Relaxed crystal structures

Hf2Ni2Sn (P4/mbm), relaxed in r2SCAN:
{"group": "P4/mbm", "cell": {"a": 7.02, "c": 3.381}, "sites": [["Hf", "4g", 0.1663, 0.6663, 0], ["Ni", "4h", 0.3743, 0.8743, 0.5], ["Sn", "2b", 0, 0, 0.5]]}

Mo2NiB2 (P4/mbm), relaxed in r2SCAN:
{"group": "P4/mbm", "cell": {"a": 5.673, "c": 3.192}, "sites": [["Mo", "4g", 0.1784, 0.6784, 0], ["B", "4h", 0.3877, 0.8877, 0.5], ["Ni", "2b", 0, 0, 0.5]]}

Ta2NiB2 (P4/mbm), relaxed in r2SCAN:
{"group": "P4/mbm", "cell": {"a": 5.79, "c": 3.314}, "sites": [["Ta", "4g", 0.181, 0.681, 0], ["B", "4h", 0.3909, 0.8909, 0.5], ["Ni", "2b", 0, 0, 0.5]]}

Nb2NiB2 (P4/mbm), relaxed in r2SCAN:
{"group": "P4/mbm", "cell": {"a": 5.817, "c": 3.323}, "sites": [["Nb", "4g", 0.1816, 0.6816, 0], ["B", "4h", 0.3918, 0.8918, 0.5], ["Ni", "2b", 0, 0, 0.5]]}

V2NiB2 (P4/mbm), relaxed in r2SCAN:
{"group": "P4/mbm", "cell": {"a": 5.438, "c": 3.132}, "sites": [["V", "4g", 0.1769, 0.6769, 0], ["B", "4h", 0.3858, 0.8858, 0.5], ["Ni", "2b", 0, 0, 0.5]]}

Ta2NiBe2 (P4/mbm), relaxed in LDA:
{"group": "P4/mbm", "cell": {"a": 5.765, "c": 3.568}, "sites": [["Ta", "4g", 0.1738, 0.6738, 0], ["Be", "4h", 0.3714, 0.8714, 0.5], ["Ni", "2b", 0, 0, 0.5]]}

Hf2Ni2Al (P4/mbm), relaxed in r2SCAN:
{"group": "P4/mbm", "cell": {"a": 6.958, "c": 3.264}, "sites": [["Hf", "4g", 0.1707, 0.6707, 0], ["Ni", "4h", 0.3727, 0.8727, 0.5], ["Al", "2b", 0, 0, 0.5]]}

Hf3Ni2 (P4/mbm), relaxed in r2SCAN:
{"group": "P4/mbm", "cell": {"a": 7.259, "c": 3.251}, "sites": [["Hf", "4g", 0.1659, 0.6659, 0], ["Ni", "4h", 0.3745, 0.8745, 0.5], ["Hf", "2b", 0, 0, 0.5]]}

Ta2Ni2Ga (P4/mbm), relaxed in r2SCAN:
{"group": "P4/mbm", "cell": {"a": 6.471, "c": 3.413}, "sites": [["Ta", "4g", 0.1732, 0.6732, 0], ["Ni", "4h", 0.3706, 0.8706, 0.5], ["Ga", "2b", 0, 0, 0.5]]}

W2NiB2 (P4/mbm), relaxed in r2SCAN:
{"group": "P4/mbm", "cell": {"a": 5.676, "c": 3.202}, "sites": [["W", "4g", 0.1789, 0.6789, 0], ["B", "4h", 0.3877, 0.8877, 0.5], ["Ni", "2b", 0, 0, 0.5]]}
